Relaxed structures from a DFT study of interstitial H near the interface of Al2O3 on Al0.25Ga0.75N(0001)

They can include metastable forms and reference structures, such as a clean host or a free molecule. Learned potentials proposed many of the starting structures, and made any amorphous part.

A periodic cell (Al142Ga112H9N150O158, charge -1), relaxed in HSE06:
571
Lattice="11.037 11.47 0 -11.92 11.47 0 -0.3357 -0.4538 23.5157" pbc="T T T"
N -8.433 12.356 0.016
N 3.043 12.358 0.019
N -6.347 14.651 0.046
N 5.13 14.651 0.046
N 2.526 3.998 0.121
N -0.532 4.794 0.115
N -3.64 5.496 0.069
N 0.795 10.093 0.065
N 2.082 15.471 0.119
N -0.972 16.267 0.117
N -4.08 16.968 0.074
N 0.356 21.564 0.067
N 0.354 1.683 0.205
N 4.708 6.293 0.203
N -4.563 8.595 0.183
N 6.917 8.597 0.194
N -0.089 13.154 0.203
N -3.199 13.87 0.157
N 8.278 13.869 0.157
N 4.264 17.762 0.205
N 1.732 7.082 0.283
N -1.443 7.844 0.325
N -7.536 9.332 0.25
N 3.942 9.333 0.257
N -2.372 10.924 0.323
N 9.111 10.924 0.333
N -5.39 11.635 0.318
N 6.089 11.635 0.325
N 1.289 18.554 0.284
N -1.882 19.316 0.331
Al -6.752 12.93 0.728
Al 4.727 12.93 0.731
Ga -9.739 13.649 0.726
Ga 1.736 13.652 0.727
Ga -4.576 15.191 0.69
Ga 6.903 15.19 0.689
Ga -1.005 3.006 0.754
Ga 1.219 5.253 0.805
Ga -1.91 6 0.807
Ga -4.945 6.766 0.777
Al 3.484 7.574 0.849
Ga -8.915 10.626 0.76
Ga 2.56 10.626 0.762
Ga -0.53 11.341 0.805
Ga -1.447 14.479 0.753
Ga -7.604 15.937 0.766
Ga 3.873 15.937 0.768
Ga 0.776 16.727 0.807
Ga -2.351 17.472 0.812
Ga -5.386 18.235 0.784
Al 3.041 19.047 0.846
Ga -0.967 22.811 0.813
Ga 0.351 8.352 0.851
Ga -2.818 9.094 0.894
Ga 8.663 9.095 0.904
Al -5.819 9.837 0.859
Al 5.659 9.837 0.867
Al -3.643 12.19 0.881
Al 7.837 12.189 0.887
Ga -0.089 19.826 0.857
N -0.967 2.968 2.707
N 4.311 4.49 2.726
N -4.961 6.797 2.733
N 6.518 6.798 2.74
N 3.395 7.559 2.736
N -5.824 9.889 2.744
N -8.933 10.668 2.72
N 2.546 10.668 2.722
N -0.534 11.37 2.747
N -6.754 12.863 2.671
N 4.724 12.863 2.676
N -9.771 13.639 2.701
N 1.708 13.639 2.702
N -1.408 14.441 2.706
N -4.528 15.197 2.687
N 6.951 15.194 2.688
N 3.868 15.96 2.727
N 2.952 19.03 2.733
N 1.236 5.301 2.758
N -1.87 6.011 2.761
N 0.39 8.306 2.792
N -2.758 9.088 2.81
N 8.72 9.089 2.821
N 5.655 9.889 2.752
N 10.944 11.369 2.755
N -3.683 12.153 2.758
N 7.795 12.151 2.764
N 0.794 16.773 2.76
N -2.313 17.483 2.767
N -0.053 19.777 2.797
Ga 2.547 3.974 3.347
Ga -7.616 9.366 3.347
Al -5.422 11.651 3.336
Al 6.057 11.651 3.342
Al -8.482 12.399 3.338
Al 2.996 12.4 3.338
Ga -6.287 14.662 3.32
Ga 5.192 14.663 3.32
Ga 2.103 15.446 3.347
Ga 0.362 1.696 3.358
Ga -0.532 4.745 3.381
Ga -3.651 5.501 3.354
Ga 4.748 6.28 3.357
Al 1.679 7.042 3.375
Ga -1.414 7.804 3.379
Ga -4.53 8.577 3.401
Ga 6.949 8.576 3.41
Ga 3.863 9.364 3.35
Ga 0.804 10.114 3.397
Ga -2.319 10.887 3.387
Ga 9.16 10.888 3.398
Ga -0.081 13.167 3.353
Ga -3.19 13.947 3.351
Ga 8.29 13.944 3.355
Ga -0.975 16.217 3.383
Ga -4.093 16.971 3.362
Ga 4.306 17.754 3.352
Al 1.237 18.515 3.378
Ga -1.855 19.275 3.388
Ga 0.365 21.585 3.403
N -5.397 11.643 5.234
N 6.079 11.644 5.243
N 0.312 1.717 5.313
N -2.696 2.471 5.313
N 2.546 3.973 5.298
N -0.549 4.702 5.339
N -3.666 5.538 5.307
N -6.686 6.312 5.308
N 4.794 6.307 5.314
N 1.666 7.031 5.273
N -1.441 7.832 5.328
N -4.488 8.555 5.348
N -7.641 9.384 5.294
N 3.84 9.382 5.3
N -10.653 10.124 5.346
N 0.827 10.123 5.341
N -2.301 10.832 5.335
N 9.173 10.834 5.35
N -8.518 12.363 5.251
N 2.962 12.363 5.256
N -0.129 13.189 5.31
N -3.137 13.948 5.307
N -6.276 14.678 5.275
N 5.201 14.68 5.278
N 2.101 15.444 5.298
N -0.992 16.176 5.342
N -4.11 17.008 5.315
N 1.224 18.504 5.277
N -1.884 19.304 5.339
N 6.988 8.557 5.36
Al -0.973 2.953 5.947
Ga -4.064 3.728 5.915
Ga 4.324 4.495 5.903
Ga -1.872 6.021 5.919
Al -4.947 6.8 5.905
Al 6.53 6.799 5.916
Ga -8.049 7.583 5.92
Ga 3.431 7.575 5.919
Ga 0.349 8.322 5.936
Al -2.742 9.08 5.924
Al 8.735 9.081 5.937
Ga -5.847 9.861 5.909
Ga 5.632 9.863 5.918
Al -8.926 10.63 5.93
Al 2.553 10.626 5.926
Ga -3.628 12.148 5.91
Ga 7.845 12.145 5.927
Ga -6.746 12.893 5.901
Ga 4.734 12.895 5.901
Ga 1.655 13.659 5.945
Al -1.416 14.426 5.945
Ga -4.51 15.196 5.925
Ga 3.878 15.974 5.891
Ga -2.318 17.492 5.928
Ga -0.093 19.796 5.945
Ga -0.086 -0.084 5.969
Ga 2.098 2.189 5.95
Ga 1.226 5.248 5.952
Ga -0.53 11.385 5.959
Ga 0.781 16.723 5.953
N 4.28 4.48 7.842
N -4.94 6.793 7.789
N 6.536 6.799 7.801
N -2.718 9.091 7.817
N 8.755 9.092 7.832
N -5.887 9.859 7.847
N -8.906 10.604 7.827
N 2.574 10.6 7.826
N -6.759 12.899 7.84
N 3.831 15.961 7.831
N -0.052 -0.056 7.925
N 2.058 2.229 7.919
N -0.978 2.9 7.856
N -4.039 3.692 7.866
N 1.258 5.223 7.926
N -1.854 6.005 7.858
N -8.041 7.622 7.872
N 3.439 7.614 7.869
N 0.354 8.311 7.883
N 5.589 9.869 7.866
N -0.489 11.415 7.915
N -3.611 12.175 7.855
N 7.846 12.169 7.885
N 4.722 12.909 7.852
N 1.621 13.694 7.922
N -1.414 14.375 7.854
N -4.486 15.159 7.875
N 0.813 16.696 7.928
N -2.303 17.477 7.869
N -0.09 19.785 7.893
Ga -6.715 6.297 8.413
Ga 4.762 6.284 8.423
Ga -4.511 8.606 8.431
Ga 6.965 8.607 8.447
Ga 5.188 14.7 8.437
Al 0.336 1.687 8.549
Al -2.726 2.443 8.458
Al 2.579 3.965 8.49
Ga -0.563 4.713 8.503
Ga -3.631 5.514 8.463
Ga 1.686 7.049 8.51
Ga -1.416 7.787 8.502
Al -7.614 9.383 8.483
Al 3.861 9.368 8.476
Ga 0.815 10.09 8.535
Ga -2.278 10.88 8.49
Ga 9.201 10.88 8.504
Ga -5.397 11.653 8.476
Ga 6.063 11.655 8.505
Ga -8.522 12.392 8.527
Ga 2.958 12.386 8.51
Al -0.108 13.156 8.539
Al -3.166 13.914 8.454
Ga -6.295 14.669 8.477
Al 2.133 15.438 8.478
Ga -1.01 16.186 8.507
Ga -4.082 16.98 8.477
Ga 1.244 18.524 8.514
Ga -1.858 19.258 8.513
Ga -10.655 10.095 8.554
N -2.702 2.463 10.34
N -6.702 6.27 10.33
N 4.773 6.261 10.337
N -3.129 13.939 10.334
N 2.656 3.987 10.399
N -3.653 5.518 10.408
N -1.405 7.748 10.448
N -4.52 8.661 10.358
N 6.942 8.686 10.38
N -7.612 9.42 10.383
N 3.859 9.401 10.374
N -2.241 10.865 10.435
N 9.219 10.876 10.447
N -5.381 11.645 10.384
N -6.32 14.674 10.408
N 5.164 14.732 10.374
N 2.211 15.447 10.389
N -4.112 16.988 10.425
N 0.295 1.683 10.495
N -0.592 4.692 10.471
N 1.7 7.03 10.481
N -10.615 10.043 10.517
N 0.861 10.04 10.5
N 6.023 11.667 10.467
N -8.596 12.371 10.469
N 2.93 12.356 10.48
N -0.132 13.149 10.491
N -1.038 16.167 10.477
N 1.261 18.498 10.486
N -1.852 19.223 10.46
Ga -4.071 3.707 10.914
Ga 1.243 5.202 10.895
Ga -4.528 15.154 10.919
Ga 0.797 16.672 10.893
Al -1.021 2.929 11.04
Al 4.403 4.528 11.009
Ga -4.961 6.847 10.956
Ga 6.501 6.847 10.976
Ga -7.967 7.6 10.978
Ga 3.506 7.577 10.991
Ga -2.727 9.094 10.991
Ga 8.752 9.1 11.005
Al -5.847 9.909 10.977
Al 5.599 9.896 10.993
Ga -3.625 12.144 11.025
Ga 4.686 12.976 11.028
Al -1.458 14.401 11.037
Al 3.944 16.027 10.979
Ga 2.081 2.241 11.079
Ga 0.346 8.253 11.141
Al 2.561 10.594 11.114
Ga 7.848 12.15 11.054
Ga 1.646 13.697 11.062
Ga -1.927 5.997 11.166
Al -8.905 10.624 11.165
Ga -11.97 11.287 11.186
Ga -0.493 11.28 11.174
Ga -6.816 12.866 11.162
Ga -2.386 17.473 11.174
Ga -0.092 19.73 11.153
H -6.933 11.595 12.223
H -3.562 12.197 12.567
H 7.882 12.185 12.594
O 1.144 5.029 12.725
O -4.846 7.211 12.742
O 6.608 7.36 12.733
O -5.964 9.697 12.709
O 5.331 9.901 12.733
O 6.888 14.828 12.749
O 4.283 16.199 12.746
O -7.107 16.344 12.738
O 0.707 16.46 12.723
O -7.595 7.42 12.775
O 3.865 7.474 12.8
O -2.408 8.936 12.816
O -4.58 14.846 12.763
O -2.842 20.434 12.829
O -1.096 2.997 12.865
O 2.592 10.796 12.912
O 4.297 13.477 12.852
O -7.314 13.763 12.87
O -1.51 14.448 12.867
O 1.814 2.482 12.988
O -2.427 6.089 13.01
O -8.943 10.703 12.979
O -0.241 10.727 12.985
O 1.436 13.898 12.987
O -2.916 17.585 13.011
O -0.697 22.216 12.995
O 0.235 7.894 13.05
O -0.206 19.349 13.058
Al -3.303 7.609 13.547
Al -7.176 10.702 13.633
Al 5.249 14.844 13.623
Al -6.24 14.959 13.628
Al -3.754 19.125 13.567
Al -2.729 2.846 13.748
Al 0.476 3.603 13.671
Al -6.12 8.199 13.687
Al 5.316 8.281 13.702
Al -3.156 14.326 13.734
Al 0.072 15.029 13.666
Al 3.982 6.02 13.847
Al 0.828 6.397 13.796
Al 4.167 10.728 13.832
Al 3.539 17.462 13.806
Al 0.386 17.841 13.789
Al -0.908 9.198 13.934
Al -1.329 20.694 13.942
Al 2.882 13.629 13.984
Al -8.664 13.793 14.029
Al -10.315 11.178 14.194
Al 1.129 11.162 14.191
O -0.356 5.349 14.612
O 8.239 12.746 14.625
O -3.261 12.766 14.622
O -0.816 16.826 14.605
O 2.385 6.212 14.678
O -4.485 8.496 14.749
O 1.957 17.62 14.655
Al -2.138 5.691 14.808
O 6.967 8.566 14.765
O -7.177 9.308 14.796
O -6.414 11.875 14.757
O 5.092 11.87 14.823
O 3.704 15.001 14.848
Al -2.599 17.173 14.799
O -6.378 6.724 14.928
O 5.099 6.798 14.94
O 4.241 9.31 14.875
O -7.848 15.235 14.863
O -1.868 7.588 14.995
O 2.642 12.169 15.007
O -8.896 12.327 15.032
O -2.339 19.064 14.999
O 0.42 0.805 15.055
O -2.451 3.941 15.058
O 0.746 9.664 15.133
O -2.01 10.193 15.1
O 9.474 10.194 15.122
O -0.026 12.275 15.056
O -5.305 14.421 15.102
O 6.246 14.378 15.086
O -2.92 15.423 15.05
O 0.291 21.145 15.136
Al -1.782 11.919 15.254
Al 9.721 11.917 15.259
O 0.847 3.36 15.403
Al -4.925 12.565 15.394
Al 6.598 12.55 15.437
O 0.398 14.822 15.401
O -3.946 5.834 15.546
O -4.403 17.328 15.543
Al -3.477 9.522 15.82
Al 8.009 9.542 15.845
Al -4.964 7.215 16.011
Al 6.509 7.247 16.019
Al -3.975 4.126 16.188
Al -4.44 15.617 16.188
Al -0.111 4.738 16.343
Al -7.456 12.237 16.282
Al -0.56 16.215 16.332
Al 2.338 6.369 16.446
O -4.228 10.991 16.366
O 7.267 11.009 16.411
Al 4.065 12.225 16.358
Al 1.917 17.825 16.419
Al 0.559 1.922 16.538
Al -7.44 9.045 16.474
Al 4.026 9.032 16.562
Al 0.093 13.399 16.551
Al 3.91 15.332 16.59
Al -7.571 15.396 16.608
O -8.957 8.112 16.697
O -1.167 1.282 16.783
O -1.73 5.684 16.826
O 2.503 8.117 16.753
Al 0.981 9.13 16.782
O -1.625 12.755 16.774
O -2.173 17.158 16.827
Al 0.55 20.586 16.769
O 0.729 6.141 16.906
Al -1.83 7.469 16.909
O 0.305 17.609 16.881
Al -2.279 18.94 16.908
O -3.487 8.17 16.985
O -5.795 12.784 16.995
O 5.707 12.803 17.038
O -3.934 19.649 16.993
O 3.373 13.738 17.143
O -8.084 13.785 17.122
O -6.176 7.958 17.199
O 5.306 7.957 17.24
O -7.558 10.664 17.248
O 5.488 15.882 17.238
O 3.262 5.161 17.339
O -0.676 8.781 17.308
O 3.945 10.664 17.306
O -5.991 15.929 17.263
O 2.827 16.587 17.293
O -1.109 20.237 17.306
O -0.204 3.406 17.558
O -0.66 14.881 17.55
O -2.987 3.697 17.675
O -3.444 15.177 17.671
Al -4.776 11.741 17.882
Al 6.72 11.757 17.932
Al -2.333 13.852 17.944
Al -1.861 2.382 17.953
O -10.403 12.802 17.99
O 1.048 12.802 18.002
O -9.916 9.804 18.366
O 1.555 9.818 18.374
Al -2.399 5.241 18.561
O -3.456 12.557 18.622
Al -2.843 16.714 18.562
O 8.046 12.572 18.652
Al -8.653 13.713 18.79
Al 2.821 13.713 18.821
O -1.754 7.111 18.866
Al -6.427 7.595 18.92
O -2.199 18.581 18.867
Al 5.057 7.593 18.959
Al -1.211 9.212 18.98
Al -1.641 20.681 18.974
O -5.597 10.697 19.052
O 5.897 10.71 19.093
Al -10.4 11.391 19.096
Al 1.063 11.395 19.108
Al -6.034 16.029 19.081
Al 5.44 16.023 19.057
O 2.104 3.593 19.224
O -2.808 10.016 19.224
O 8.683 10.019 19.229
Al -7.419 10.568 19.165
Al 4.074 10.577 19.217
O -0.65 10.929 19.19
O 1.654 15.065 19.218
Al 2.477 16.695 19.241
O -1.076 22.396 19.18
Al 0.277 3.36 19.338
Al 2.919 5.23 19.259
O 4.645 5.934 19.346
O -7.75 8.733 19.263
O 3.731 8.74 19.276
Al -0.179 14.825 19.33
O 4.2 17.4 19.299
O 1.677 6.572 19.38
O 1.236 18.038 19.361
O -0.925 2.06 19.487
O -0.839 4.839 19.506
Al 1.933 8.376 19.533
O -8.526 12.002 19.454
O 2.944 12.003 19.475
O -1.398 13.535 19.476
O -7.137 14.671 19.542
O 4.337 14.671 19.538
O -1.281 16.31 19.504
Al 1.494 19.841 19.531
O -3.955 5.119 19.578
Al -2.102 11.859 19.555
Al 9.401 11.861 19.568
O -4.389 16.593 19.592
Al -0.189 6.574 19.694
Al -4.393 9.61 19.716
Al 7.103 9.61 19.733
Al -0.632 18.044 19.694
O -5.007 8.019 19.801
O 6.484 8.022 19.821
O 0.107 8.434 19.962
O -0.332 19.9 19.961
O -10.34 11.126 21.016
O 1.128 11.132 21.024
O 0.54 3.524 21.222
O 3.034 5.038 21.185
O -7.506 10.532 21.18
O 3.972 10.538 21.194
O -5.215 13.475 21.23
O 6.263 13.478 21.229
O 0.093 14.986 21.218
O 2.593 16.511 21.174
O -9.441 8.589 21.349
O -2.652 11.997 21.285
O 8.84 11.998 21.295
O 2.036 8.599 21.352
O -8.519 13.668 21.435
O 2.955 13.675 21.432
Al -6.705 14.324 21.419
Al 4.774 14.33 21.424
O -6.132 16.15 21.428
O 5.34 16.154 21.424
O -2.554 3.766 21.48
Al -3.899 5.045 21.515
O -0.676 6.287 21.458
O -4.266 9.678 21.489
O 7.225 9.68 21.504
Al -8.739 11.843 21.544
O -2.994 15.236 21.485
Al -4.335 16.517 21.524
O -1.115 17.756 21.46
O -3.475 6.845 21.604
O -6.669 7.559 21.603
O 4.813 7.567 21.61
O -1.472 9.197 21.626
Al 0.461 9.523 21.631
Al 2.729 11.849 21.551
O -3.912 18.318 21.616
O -1.904 20.668 21.632
Al 0.026 20.992 21.631
Al -0.895 4.464 21.709
Al -4.87 7.993 21.748
Al 1.787 15.027 21.749
Al -1.336 15.933 21.711
Al 2.234 3.549 21.75
Al 4.462 5.816 21.846
Al 6.615 7.997 21.764
Al -3.599 13.51 21.777
Al 7.88 13.509 21.777
Al -7.817 8.928 21.896
Al 3.659 8.929 21.905
Al 4.014 17.286 21.852
Al -1.864 7.458 22.014
Al -2.751 10.394 22.017
Al 8.74 10.395 22.029
Al -2.299 18.93 22.02
H 0.012 1.207 22.702
H -0.43 12.68 22.7
H 1.367 6.651 22.78
H -5.698 11.162 22.81
H 5.783 11.16 22.817
H 0.921 18.125 22.781
